Relaxed structures from a DFT study of C on S's site in free-standing monolayer 1T-SnS2

They can include metastable forms and reference structures, such as a clean host or a free molecule. Learned potentials proposed many of the starting structures, and made any amorphous part.

A slab (CS127Sn64, charge -2), relaxed in r2SCAN+rVV10:
192
Lattice="29.2413 0 0 -14.6207 25.3237 0 0 0 19" pbc="T T F"
S 1.965 0.976 7.919
S 27.277 0.976 7.92
S 0 4.379 7.919
S 5.538 1.048 8.088
S 23.704 1.048 8.088
S 9.16 1.051 8.131
S 12.799 1.052 8.145
S 16.442 1.052 8.145
S 20.081 1.051 8.131
S 3.613 4.196 8.129
S 7.303 4.218 8.13
S 10.966 4.218 8.14
S 14.621 4.218 8.144
S 18.276 4.218 8.14
S 21.938 4.218 8.13
S 25.628 4.196 8.129
S -1.849 7.437 8.088
S 1.849 7.437 8.088
S 5.477 7.382 8.13
S 9.135 7.384 8.138
S 12.792 7.385 8.141
S 16.449 7.385 8.141
S 20.107 7.384 8.138
S 23.765 7.382 8.13
S -3.663 10.573 8.131
S 0 10.578 8.121
S 3.663 10.573 8.131
S 7.308 10.553 8.14
S 10.964 10.552 8.141
S 14.621 10.552 8.141
S 18.277 10.552 8.141
S 21.933 10.553 8.14
S -5.483 13.724 8.145
S -1.83 13.729 8.143
S 1.83 13.729 8.143
S 5.483 13.724 8.145
S 9.136 13.718 8.144
S 12.792 13.718 8.141
S 16.449 13.718 8.141
S 20.106 13.718 8.144
S -7.305 16.879 8.145
S -3.653 16.884 8.15
S 3.653 16.884 8.15
S 7.305 16.879 8.145
S 10.963 16.884 8.14
S 14.621 16.886 8.138
S 18.278 16.884 8.14
S -9.123 20.03 8.131
S -5.473 20.04 8.143
S 5.473 20.04 8.143
S 9.123 20.03 8.131
S 12.794 20.056 8.13
S 16.447 20.056 8.13
S -10.932 23.169 8.088
S -7.287 23.2 8.121
S -3.644 23.209 8.143
S 0 23.21 8.15
S 3.644 23.209 8.143
S 7.287 23.2 8.121
S 10.932 23.169 8.088
S 14.621 23.262 8.129
S 0 16.886 8.151
S -1.824 20.046 8.151
S 1.824 20.046 8.151
Sn 3.621 0.02 9.501
Sn 25.62 0.02 9.501
Sn 0 0.188 9.542
Sn -1.665 3.071 9.542
Sn 1.665 3.072 9.542
Sn 0 6.291 9.501
Sn 7.292 0.005 9.585
Sn 10.957 0.004 9.607
Sn 14.621 0.003 9.614
Sn 18.284 0.003 9.607
Sn 21.949 0.006 9.585
Sn 5.418 3.145 9.58
Sn 23.824 3.145 9.58
Sn 9.111 3.161 9.597
Sn 12.786 3.165 9.608
Sn 16.456 3.165 9.609
Sn 20.13 3.161 9.598
Sn -3.605 6.285 9.58
Sn 3.605 6.285 9.58
Sn 7.279 6.313 9.596
Sn 10.952 6.325 9.603
Sn 14.621 6.329 9.606
Sn 18.29 6.326 9.602
Sn 21.962 6.313 9.596
Sn -5.465 9.475 9.598
Sn -1.823 9.478 9.585
Sn 1.823 9.478 9.585
Sn 5.465 9.475 9.598
Sn 9.127 9.487 9.602
Sn 12.789 9.494 9.604
Sn 16.452 9.494 9.604
Sn 20.115 9.487 9.602
Sn -7.306 12.656 9.609
Sn -3.654 12.653 9.607
Sn 0 12.65 9.601
Sn 3.654 12.653 9.607
Sn 7.306 12.656 9.609
Sn 10.964 12.663 9.606
Sn 14.621 12.666 9.604
Sn 18.278 12.663 9.606
Sn -9.141 15.834 9.608
Sn -5.485 15.826 9.614
Sn -1.828 15.823 9.614
Sn 1.828 15.823 9.614
Sn 5.485 15.826 9.614
Sn 9.141 15.834 9.608
Sn 12.795 15.842 9.602
Sn 16.446 15.842 9.603
Sn -10.975 19.018 9.598
Sn -7.318 18.998 9.607
Sn -3.659 18.994 9.614
Sn 0 18.993 9.617
Sn 3.659 18.994 9.614
Sn 7.318 18.998 9.607
Sn 10.975 19.018 9.598
Sn 14.621 19.029 9.596
Sn -12.808 22.225 9.58
Sn -9.152 22.171 9.585
Sn -5.493 22.164 9.601
Sn -1.831 22.161 9.614
Sn 1.831 22.161 9.614
Sn 5.493 22.164 9.601
Sn 9.152 22.171 9.585
Sn 12.808 22.225 9.58
C 0 2.11 10.553
S 3.647 2.077 11.013
S 25.595 2.077 11.013
S -1.795 5.285 11.013
S 1.795 5.285 11.013
S 0 8.431 11.02
S -12.769 24.292 11.013
S -9.147 24.274 11.02
S 9.147 24.274 11.02
S 12.769 24.292 11.013
S 7.307 2.114 11.052
S 10.964 2.116 11.069
S 14.621 2.117 11.075
S 18.277 2.115 11.07
S 21.935 2.114 11.052
S 5.471 5.269 11.052
S 9.134 5.277 11.064
S 12.792 5.28 11.07
S 16.45 5.28 11.07
S 20.107 5.277 11.064
S 23.77 5.269 11.053
S -3.656 8.436 11.052
S 3.656 8.436 11.052
S 7.31 8.438 11.064
S 10.966 8.441 11.068
S 14.621 8.443 11.07
S 18.276 8.441 11.068
S 21.932 8.438 11.064
S -5.486 11.603 11.07
S -1.829 11.605 11.063
S 1.829 11.605 11.063
S 5.486 11.603 11.07
S 9.141 11.603 11.07
S 12.795 11.606 11.07
S 16.446 11.606 11.07
S 20.101 11.603 11.07
S -7.316 14.769 11.075
S -3.658 14.77 11.077
S 0 14.769 11.075
S 3.658 14.77 11.077
S 7.316 14.769 11.075
S 10.97 14.772 11.07
S 14.621 14.772 11.068
S 18.272 14.772 11.07
S -9.144 17.936 11.069
S -5.486 17.936 11.077
S -1.829 17.937 11.081
S 1.829 17.937 11.08
S 5.486 17.936 11.077
S 9.144 17.936 11.069
S 12.796 17.94 11.064
S 16.446 17.94 11.064
S -10.97 21.104 11.052
S -7.313 21.103 11.063
S -3.658 21.105 11.075
S 0 21.105 11.081
S 3.658 21.105 11.075
S 7.313 21.103 11.063
S 10.97 21.104 11.052
S 14.621 21.117 11.052
S -5.484 24.271 11.063
S -1.828 24.272 11.077
S 1.828 24.272 11.077
S 5.484 24.271 11.063
